Relaxed structures from a DFT study of the ligand transfer F* + AlCl(CH3)2 → Cl* + AlF(CH3)2, which hands Cl to a top Zn atom (originally bonded to 5 F) on ZnF2(110)

They can include metastable forms and reference structures, such as a clean host or a free molecule. Learned potentials proposed many of the starting structures, and made any amorphous part.

A slab (1 Al, 2 C, 1 Cl, 96 F, 6 H and 48 Zn atoms), relaxed in r2SCAN+rVV10 with the first 40 atoms held:
154
Lattice="13.2354 0 0 6.6177 12.4841 0 0 0 25" pbc="T T F"
F 0.038 0 6
F 6.654 0 6
F 6.655 3.121 6
F 13.273 3.121 6
F 6.655 6.242 6
F 13.272 6.242 6
F 6.656 9.364 6
F 13.272 9.363 6
F 4.474 1.561 6.997
F 11.092 1.561 6.997
F 4.474 4.682 6.997
F 11.091 4.682 6.997
F 4.474 7.803 6.997
F 11.091 7.803 6.997
F 11.091 10.924 6.997
F 17.709 10.924 6.997
Zn 6.56 1.561 7.133
Zn 13.178 1.561 7.133
Zn 6.56 4.682 7.133
Zn 13.178 4.682 7.133
Zn 6.56 7.803 7.133
Zn 13.178 7.803 7.133
Zn 6.56 10.924 7.133
Zn 13.178 10.924 7.133
F 2.024 1.561 7.246
F 8.642 1.561 7.245
F 8.642 4.682 7.246
F 15.259 4.682 7.246
F 8.642 7.803 7.246
F 15.259 7.803 7.245
F 8.642 10.924 7.246
F 15.259 10.924 7.246
Zn 3.267 0 7.311
Zn 9.885 0 7.311
Zn 3.267 3.121 7.311
Zn 9.884 3.121 7.311
Zn 9.884 6.242 7.311
Zn 16.502 6.242 7.311
Zn 9.884 9.363 7.311
Zn 16.502 9.363 7.311
F 13.078 0.002 8.554
F 6.464 3.125 8.558
F 13.084 3.132 8.554
F 6.463 6.243 8.561
F 13.082 6.243 8.561
F 6.464 9.361 8.559
F 13.083 9.354 8.553
F 13.077 12.483 8.553
F 3.403 0.003 9.26
F 3.38 3.123 9.267
F 10.027 3.159 9.268
F 3.381 6.243 9.266
F 10.02 6.242 9.291
F 10.026 9.328 9.268
F 16.616 9.362 9.267
F 16.64 12.481 9.259
F 1.324 1.552 10.424
F 7.935 1.562 10.426
F 7.935 10.923 10.428
F 14.559 10.933 10.424
Zn 9.925 1.566 10.525
Zn 13.232 3.11 10.533
F 7.938 4.69 10.476
F 14.546 4.698 10.481
F 7.937 7.796 10.475
F 14.546 7.788 10.481
Zn 13.231 9.376 10.533
Zn 9.925 10.919 10.528
Zn 6.615 0.008 10.555
Zn 3.307 1.56 10.566
Zn 6.618 3.125 10.557
Zn 3.305 4.681 10.558
Zn 9.925 4.709 10.634
Zn 6.607 6.243 10.561
Zn 13.223 6.243 10.559
Zn 9.924 7.777 10.63
Zn 16.54 7.804 10.559
Zn 6.618 9.361 10.558
Zn 16.542 10.924 10.566
Zn 6.615 12.478 10.556
F 5.289 1.563 10.66
F 11.916 1.553 10.652
F 5.285 4.677 10.653
F 11.929 4.69 10.712
F 5.285 7.809 10.653
F 11.929 7.795 10.712
F 11.915 10.932 10.652
F 18.525 10.922 10.662
F 9.835 0.006 11.844
F 9.846 3.086 11.83
F 9.848 9.397 11.834
F 9.836 12.479 11.847
F 3.208 3.128 11.864
F 16.46 6.242 11.859
F 16.442 9.357 11.864
F 9.876 6.246 11.958
F 13.423 3.065 12.521
F 13.416 9.42 12.52
F 6.762 0.01 12.557
F 6.716 3.105 12.553
F 6.667 6.244 12.556
F 6.721 9.379 12.555
F 6.763 12.476 12.558
F 13.396 6.244 12.65
Zn 3.359 0.003 13.8
Zn 3.33 3.124 13.818
Zn 9.972 3.107 13.788
F 11.268 4.62 13.771
Zn 3.369 6.242 13.806
F 11.266 7.863 13.797
Zn 9.972 9.377 13.79
Zn 16.569 9.361 13.818
Zn 16.594 12.483 13.797
F 4.586 1.565 13.885
F 11.223 1.554 13.89
F 8.729 4.614 13.943
Zn 13.281 4.618 13.873
F 4.565 4.671 13.933
F 4.567 7.815 13.933
Zn 13.283 7.869 13.873
F 11.223 10.93 13.896
F 17.823 10.921 13.883
Zn 13.296 1.527 13.985
Zn 6.672 1.575 13.993
Zn 6.68 4.68 13.981
Zn 9.972 6.24 14.017
Zn 6.682 7.806 13.983
F 8.733 7.868 13.962
Zn 6.673 10.911 13.993
Zn 13.297 10.96 13.984
F 8.76 1.544 14.106
F 2.14 1.562 14.121
F 15.332 4.715 14.115
F 15.335 7.769 14.114
F 8.76 10.942 14.106
F 15.377 10.924 14.116
F 6.585 0.017 15.132
F 6.58 3.129 15.127
F 13.251 3.127 15.081
F 6.621 6.242 15.112
F 6.58 9.357 15.129
F 13.269 9.361 15.079
F 19.82 12.47 15.132
F 13.084 6.247 15.268
Cl 10.144 6.182 16.312
Al 12.359 6.259 16.941
H 12.229 8.827 17.197
H 12.465 3.698 17.259
C 12.764 4.581 17.823
C 12.638 7.991 17.766
H 13.698 8.21 17.929
H 13.834 4.478 18.033
H 12.252 4.548 18.79
H 12.161 7.996 18.751

A slab (1 Al, 2 C, 1 Cl, 96 F, 6 H and 48 Zn atoms), relaxed in r2SCAN+rVV10 with the first 40 atoms held:
154
Lattice="13.2354 0 0 6.6177 12.4841 0 0 0 25" pbc="T T F"
F 0.038 0 6
F 6.654 0 6
F 6.655 3.121 6
F 13.273 3.121 6
F 6.655 6.242 6
F 13.272 6.242 6
F 6.656 9.364 6
F 13.272 9.363 6
F 4.474 1.561 6.997
F 11.092 1.561 6.997
F 4.474 4.682 6.997
F 11.091 4.682 6.997
F 4.474 7.803 6.997
F 11.091 7.803 6.997
F 11.091 10.924 6.997
F 17.709 10.924 6.997
Zn 6.56 1.561 7.133
Zn 13.178 1.561 7.133
Zn 6.56 4.682 7.133
Zn 13.178 4.682 7.133
Zn 6.56 7.803 7.133
Zn 13.178 7.803 7.133
Zn 6.56 10.924 7.133
Zn 13.178 10.924 7.133
F 2.024 1.561 7.246
F 8.642 1.561 7.245
F 8.642 4.682 7.246
F 15.259 4.682 7.246
F 8.642 7.803 7.246
F 15.259 7.803 7.245
F 8.642 10.924 7.246
F 15.259 10.924 7.246
Zn 3.267 0 7.311
Zn 9.885 0 7.311
Zn 3.267 3.121 7.311
Zn 9.884 3.121 7.311
Zn 9.884 6.242 7.311
Zn 16.502 6.242 7.311
Zn 9.884 9.363 7.311
Zn 16.502 9.363 7.311
F 13.077 0.002 8.554
F 6.464 3.124 8.558
F 13.083 3.131 8.553
F 6.463 6.242 8.561
F 13.082 6.243 8.561
F 6.463 9.36 8.559
F 13.083 9.354 8.553
F 13.078 12.483 8.554
F 3.407 0.003 9.26
F 3.384 3.123 9.267
F 10.029 3.158 9.268
F 3.384 6.242 9.266
F 10.023 6.242 9.291
F 10.029 9.327 9.268
F 16.619 9.362 9.267
F 16.642 12.482 9.26
F 1.325 1.552 10.422
F 7.936 1.562 10.426
F 7.936 10.923 10.426
F 14.561 10.933 10.421
Zn 9.926 1.567 10.527
Zn 13.233 3.109 10.532
F 7.939 4.689 10.473
F 14.548 4.696 10.477
F 7.939 7.795 10.473
F 14.548 7.789 10.477
Zn 13.233 9.375 10.532
Zn 9.926 10.918 10.527
Zn 6.617 0.007 10.555
Zn 3.308 1.56 10.566
Zn 6.62 3.125 10.558
Zn 3.306 4.681 10.558
Zn 9.927 4.709 10.632
Zn 6.61 6.242 10.561
Zn 13.225 6.242 10.558
Zn 9.927 7.776 10.632
Zn 16.542 7.804 10.558
Zn 6.62 9.36 10.558
Zn 16.544 10.925 10.565
Zn 6.617 12.478 10.556
F 5.291 1.562 10.665
F 11.917 1.553 10.655
F 5.287 4.677 10.656
F 11.931 4.689 10.713
F 5.287 7.808 10.656
F 11.931 7.795 10.714
F 11.917 10.932 10.655
F 18.527 10.922 10.665
F 9.835 0.006 11.845
F 9.845 3.088 11.833
F 9.845 9.397 11.833
F 9.834 12.479 11.845
F 3.207 3.128 11.863
F 16.459 6.242 11.858
F 16.443 9.357 11.863
F 9.874 6.243 11.958
F 13.425 3.064 12.519
F 13.424 9.421 12.518
F 6.77 0.009 12.558
F 6.726 3.108 12.554
F 6.676 6.243 12.556
F 13.404 6.243 12.644
F 6.726 9.378 12.554
F 6.77 12.477 12.558
Zn 3.357 0.003 13.798
Zn 9.976 -0.001 13.798
Zn 3.339 3.124 13.817
Zn 9.977 3.109 13.789
F 11.271 4.624 13.777
Zn 3.369 6.243 13.805
F 11.27 7.862 13.781
Zn 9.977 9.377 13.789
Zn 16.574 9.362 13.816
F 4.59 1.562 13.878
F 11.225 1.554 13.89
Zn 13.287 4.617 13.868
F 4.569 4.672 13.929
F 4.57 7.813 13.93
Zn 13.287 7.869 13.867
F 11.225 10.932 13.89
F 17.826 10.923 13.879
Zn 13.299 1.528 13.986
Zn 6.676 1.574 13.993
F 8.737 4.616 13.965
Zn 6.685 4.679 13.981
Zn 9.978 6.243 14.019
Zn 6.685 7.805 13.982
F 8.738 7.869 13.966
Zn 6.676 10.912 13.993
Zn 13.299 10.959 13.984
F 8.763 1.545 14.11
F 2.145 1.565 14.126
F 15.338 4.714 14.117
F 15.338 7.772 14.115
F 8.763 10.941 14.111
F 15.381 10.922 14.123
F 6.589 0.016 15.132
F 6.572 3.128 15.126
F 13.251 3.129 15.079
F 6.624 6.242 15.111
F 6.576 9.358 15.126
F 13.255 9.359 15.077
F 19.824 12.47 15.133
F 13.097 6.246 15.255
Cl 10.169 6.234 16.318
Al 12.388 6.243 16.935
H 12.316 8.806 17.249
H 12.286 3.687 17.304
H 13.848 4.321 17.783
C 12.775 4.54 17.778
C 12.739 7.953 17.78
H 13.812 8.146 17.883
H 12.454 4.568 18.824
H 12.322 7.951 18.792

A slab (1 Al, 2 C, 1 Cl, 96 F, 6 H and 48 Zn atoms), relaxed in r2SCAN+rVV10 with the first 40 atoms held:
154
Lattice="13.2354 0 0 6.6177 12.4841 0 0 0 25" pbc="T T F"
F 0.038 0 6
F 6.654 0 6
F 6.655 3.121 6
F 13.273 3.121 6
F 6.655 6.242 6
F 13.272 6.242 6
F 6.656 9.364 6
F 13.272 9.363 6
F 4.474 1.561 6.997
F 11.092 1.561 6.997
F 4.474 4.682 6.997
F 11.091 4.682 6.997
F 4.474 7.803 6.997
F 11.091 7.803 6.997
F 11.091 10.924 6.997
F 17.709 10.924 6.997
Zn 6.56 1.561 7.133
Zn 13.178 1.561 7.133
Zn 6.56 4.682 7.133
Zn 13.178 4.682 7.133
Zn 6.56 7.803 7.133
Zn 13.178 7.803 7.133
Zn 6.56 10.924 7.133
Zn 13.178 10.924 7.133
F 2.024 1.561 7.246
F 8.642 1.561 7.245
F 8.642 4.682 7.246
F 15.259 4.682 7.246
F 8.642 7.803 7.246
F 15.259 7.803 7.245
F 8.642 10.924 7.246
F 15.259 10.924 7.246
Zn 3.267 0 7.311
Zn 9.885 0 7.311
Zn 3.267 3.121 7.311
Zn 9.884 3.121 7.311
Zn 9.884 6.242 7.311
Zn 16.502 6.242 7.311
Zn 9.884 9.363 7.311
Zn 16.502 9.363 7.311
F 13.08 3.137 8.539
F 13.082 6.228 8.541
F 6.464 0.001 8.556
F 13.078 0.007 8.55
F 6.462 3.124 8.56
F 6.465 6.238 8.559
F 6.458 9.363 8.554
F 13.077 9.355 8.555
F 10.014 0.037 9.265
F 3.359 3.129 9.268
F 10.03 3.156 9.3
F 3.357 6.236 9.269
F 10.029 6.195 9.294
F 10.024 9.34 9.26
F 16.631 9.362 9.261
F 10.015 12.482 9.261
F 1.322 1.549 10.411
F 7.926 7.8 10.448
F 14.554 7.811 10.422
F 7.933 10.917 10.416
F 14.549 10.925 10.417
F 7.93 1.573 10.467
Zn 13.22 3.091 10.492
F 7.936 4.674 10.511
F 14.535 4.685 10.538
Zn 13.221 6.274 10.498
Zn 9.922 10.924 10.538
Zn 16.537 10.929 10.528
Zn 6.614 12.463 10.547
Zn 6.62 0.008 10.559
Zn 3.306 1.557 10.555
F 5.281 1.554 10.642
Zn 9.921 1.597 10.619
Zn 6.608 3.123 10.562
Zn 3.304 4.683 10.561
F 5.278 4.683 10.638
Zn 6.616 6.238 10.559
F 5.279 7.803 10.642
Zn 9.917 7.777 10.575
Zn 16.54 7.806 10.559
Zn 6.609 9.357 10.557
Zn 13.228 9.382 10.558
F 11.927 1.545 10.665
Zn 9.928 4.663 10.725
F 11.922 7.811 10.667
F 11.909 10.933 10.664
F 18.523 10.919 10.654
F 11.961 4.686 10.755
F 9.824 9.394 11.816
F 16.43 12.448 11.822
F 3.202 0.01 11.861
F 3.233 3.117 11.863
F 16.463 6.243 11.867
F 9.843 6.288 11.91
F 16.432 9.356 11.859
F 9.899 3.079 11.965
F 13.478 2.981 12.512
F 13.475 6.387 12.541
F 6.808 12.429 12.55
F 6.609 3.099 12.56
F 6.633 6.259 12.551
F 6.701 9.376 12.558
F 13.417 9.403 12.561
F 13.351 12.473 12.559
Zn 13.364 4.674 13.489
F 11.335 4.726 13.578
F 11.283 1.466 13.736
F 11.266 7.874 13.712
Zn 3.314 0.013 13.815
Zn 3.388 3.112 13.809
F 8.722 4.662 13.815
Zn 3.367 6.236 13.816
Zn 16.533 9.345 13.812
Zn 9.975 9.391 13.768
Zn 16.577 12.463 13.768
Zn 13.268 1.502 13.933
Zn 9.921 6.27 13.942
F 4.541 7.82 13.945
F 11.205 10.94 13.899
F 17.809 10.909 13.896
F 4.567 1.535 13.956
Zn 6.705 1.548 13.98
F 8.761 1.492 14.024
F 4.566 4.678 14.012
Zn 6.711 4.674 13.974
F 15.324 4.667 14.01
Zn 6.664 7.812 13.982
Zn 13.241 7.823 13.965
F 8.715 7.912 13.965
Zn 6.652 10.911 14.005
Zn 13.277 10.919 14.008
F 2.087 1.619 14.15
Zn 10.065 3.147 14.097
F 15.354 10.887 14.135
F 8.743 10.954 14.125
F 15.301 7.726 14.17
F 13.216 0.021 15.142
F 6.663 3.109 15.122
F 13.005 3.326 15.057
F 12.989 5.846 15.127
F 6.625 6.243 15.103
F 13.2 9.318 15.145
F 6.558 9.363 15.138
F 13.209 12.476 15.134
Al 11.956 4.53 16.041
H 9.262 2.904 16.09
C 10.354 3.044 16.166
Cl 10.313 6.221 16.185
H 10.799 2.064 16.359
H 10.36 3.576 17.125
C 12.785 4.463 17.796
H 13.785 4.904 17.779
H 12.896 3.433 18.148
H 12.213 5.003 18.555

A slab (1 Cl, 95 F and 48 Zn atoms), relaxed in r2SCAN+rVV10 with the first 40 atoms held:
144
Lattice="13.2354 0 0 6.6177 12.4841 0 0 0 25" pbc="T T F"
F 0.038 0 6
F 6.654 0 6
F 6.655 3.121 6
F 13.273 3.121 6
F 6.655 6.242 6
F 13.272 6.242 6
F 6.656 9.364 6
F 13.272 9.363 6
F 4.474 1.561 6.997
F 11.092 1.561 6.997
F 4.474 4.682 6.997
F 11.091 4.682 6.997
F 4.474 7.803 6.997
F 11.091 7.803 6.997
F 11.091 10.924 6.997
F 17.709 10.924 6.997
Zn 6.56 1.561 7.133
Zn 13.178 1.561 7.133
Zn 6.56 4.682 7.133
Zn 13.178 4.682 7.133
Zn 6.56 7.803 7.133
Zn 13.178 7.803 7.133
Zn 6.56 10.924 7.133
Zn 13.178 10.924 7.133
F 2.024 1.561 7.246
F 8.642 1.561 7.245
F 8.642 4.682 7.246
F 15.259 4.682 7.246
F 8.642 7.803 7.246
F 15.259 7.803 7.245
F 8.642 10.924 7.246
F 15.259 10.924 7.246
Zn 3.267 0 7.311
Zn 9.885 0 7.311
Zn 3.267 3.121 7.311
Zn 9.884 3.121 7.311
Zn 9.884 6.242 7.311
Zn 16.502 6.242 7.311
Zn 9.884 9.363 7.311
Zn 16.502 9.363 7.311
F 6.46 0.032 8.543
F 6.466 6.218 8.543
F 13.094 6.232 8.549
F 13.1 9.37 8.55
F 13.083 0.012 8.553
F 6.472 3.114 8.555
F 13.079 3.114 8.552
F 6.478 9.365 8.553
F 3.411 0.003 9.27
F 9.961 0.028 9.271
F 3.426 3.104 9.269
F 9.944 3.133 9.274
F 3.403 6.23 9.268
F 9.944 6.268 9.294
F 9.973 9.321 9.287
F 16.604 9.368 9.263
F 14.564 4.661 10.429
F 14.557 10.921 10.407
F 1.319 1.567 10.462
Zn 6.592 3.12 10.537
Zn 13.214 6.23 10.546
Zn 6.596 6.276 10.497
F 7.924 7.817 10.502
F 14.557 7.785 10.456
F 7.918 10.951 10.464
Zn 13.221 12.452 10.501
Zn 13.218 0.013 10.556
Zn 3.304 1.553 10.563
F 7.897 1.582 10.564
Zn 9.913 1.569 10.566
Zn 13.226 3.12 10.551
Zn 3.298 4.677 10.558
F 7.881 4.659 10.576
Zn 9.912 4.706 10.564
F 11.91 4.662 10.629
F 5.271 7.832 10.565
F 11.908 7.79 10.61
Zn 16.53 7.805 10.566
Zn 13.218 9.347 10.555
Zn 6.605 9.387 10.558
Zn 9.914 10.898 10.557
F 11.914 10.916 10.603
Zn 16.53 10.928 10.562
F 18.502 10.961 10.607
F 11.895 1.569 10.65
F 5.292 4.638 10.683
F 5.314 1.576 10.751
Zn 9.914 7.803 10.783
F 3.271 0.018 11.859
F 9.817 0.01 11.876
F 3.242 3.119 11.869
F 9.832 3.112 11.856
F 9.856 6.129 11.926
F 16.527 6.227 11.872
F 16.48 9.37 11.864
F 9.867 9.469 11.915
F 13.448 6.159 12.52
F 6.471 6.32 12.465
F 13.455 9.398 12.535
F 6.535 9.461 12.546
F 13.346 12.352 12.494
F 0.083 0.042 12.563
F 13.334 3.112 12.559
F 6.664 3.118 12.805
F 11.313 7.811 13.326
F 8.558 7.784 13.402
Zn 6.645 1.383 13.74
Zn 9.928 0.015 13.833
Zn 3.317 3.109 13.816
Zn 9.94 3.173 13.799
Zn 6.672 4.868 13.753
Zn 3.357 6.242 13.828
Zn 16.548 9.369 13.82
Zn 9.948 12.431 13.81
Zn 13.231 7.779 13.911
F 4.633 1.586 13.982
F 11.129 1.583 13.974
Zn 13.26 1.568 13.984
F 4.644 4.616 14.034
F 11.142 4.711 13.973
Zn 13.249 4.686 13.972
Zn 9.975 6.38 14.006
F 4.566 7.803 13.997
Zn 6.663 7.884 13.971
Zn 9.944 9.242 13.998
Zn 13.246 10.848 14.029
Zn 6.65 10.948 14
F 11.196 10.92 13.971
F 17.777 10.938 13.962
F 2.155 1.529 14.094
F 8.646 1.61 14.085
F 8.634 4.635 14.107
F 15.401 4.688 14.11
F 15.345 7.798 14.052
F 8.72 10.903 14.072
F 15.332 10.948 14.13
F 6.606 0.033 15.078
F 13.18 0.026 15.131
F 13.245 3.129 15.11
F 6.629 6.246 15.06
F 13.182 6.247 15.084
F 13.192 9.292 15.126
F 6.612 9.39 15.148
Cl 9.979 7.805 15.852

A molecule (1 Al, 2 C, 1 F and 6 H atoms), relaxed in r2SCAN+rVV10:
10
pbc="F F F"
F 0.643 1.445 -1.633
Al 0.176 0.381 -0.452
C -1.731 0.092 -0.269
H -2.197 -0.116 -1.236
H -1.979 -0.728 0.407
H -2.221 0.992 0.116
C 1.598 -0.406 0.603
H 2.036 0.34 1.273
H 1.262 -1.239 1.221
H 2.415 -0.761 -0.03
